Relaxed structures: MgAl2Se4 on MoSi2N4

In the stack, the two sheets are strained by up to about 3% to share a cell.

The stack (Al8Mg4Mo7N28Se16Si14), relaxed in r2SCAN+rVV10:
77
Lattice="7.695 0 0 -3.8475 6.6641 0 0 0 33.8896" pbc="T T F"
N 1.65 0.317 7.007
N 6.597 1.269 7.007
N 3.849 2.221 7.007
N 1.101 3.173 7.007
N -1.648 4.125 7.007
N 3.299 5.077 7.007
N 0.551 6.029 7.006
Si 3.3 0.635 7.496
Si 0.551 1.587 7.497
Si 5.498 2.539 7.497
Si 2.749 3.49 7.496
Si 0.001 4.443 7.497
Si -2.747 5.394 7.497
Si 2.2 6.347 7.497
N 3.299 0.635 9.234
N 0.551 1.587 9.234
N 5.498 2.538 9.234
N 2.75 3.491 9.234
N 0.001 4.443 9.234
N -2.747 5.395 9.234
N 2.2 6.346 9.234
Mo 0.001 0 10.477
Mo 4.948 0.952 10.478
Mo 2.2 1.904 10.479
Mo -0.549 2.856 10.477
Mo 4.398 3.808 10.478
Mo 1.651 4.76 10.478
Mo -1.098 5.713 10.477
N 3.3 0.635 11.722
N 0.55 1.585 11.722
N 5.497 2.539 11.722
N 2.749 3.49 11.724
N 0.001 4.442 11.718
N -2.748 5.396 11.72
N 2.201 6.347 11.721
Si 3.302 0.634 13.458
Si 0.549 1.586 13.459
Si 5.497 2.541 13.458
Si 2.748 3.49 13.462
Si 0.001 4.442 13.452
Si -2.747 5.397 13.456
Si 2.201 6.346 13.458
N 1.653 0.319 13.946
N 1.096 3.172 13.943
N -1.648 4.129 13.935
N 3.3 5.078 13.95
N 0.552 6.025 13.938
N 6.595 1.27 13.95
N 3.849 2.221 13.951
Se 0.309 0.17 17.314
Se 4.156 0.174 17.317
Se -1.613 3.497 17.319
Se 2.238 3.503 17.314
Al 2.234 1.281 18.379
Al 6.083 1.28 18.38
Al 0.311 4.613 18.378
Al 4.158 4.613 18.379
Se 2.229 1.28 20.66
Se 6.077 1.28 20.662
Se 0.306 4.612 20.659
Se 4.154 4.612 20.661
Mg 0.297 0.17 22.109
Mg 4.144 0.17 22.109
Mg -1.627 3.502 22.109
Mg 2.221 3.502 22.109
Se 0.309 2.391 23.551
Se 4.156 2.391 23.551
Se -1.615 5.723 23.551
Se 2.232 5.723 23.551
Al 0.311 2.391 25.832
Al 4.159 2.391 25.832
Al -1.613 5.723 25.832
Al 2.235 5.723 25.832
Se 0.311 0.17 26.895
Se 4.159 0.17 26.895
Se -1.613 3.502 26.895
Se 2.235 3.502 26.895
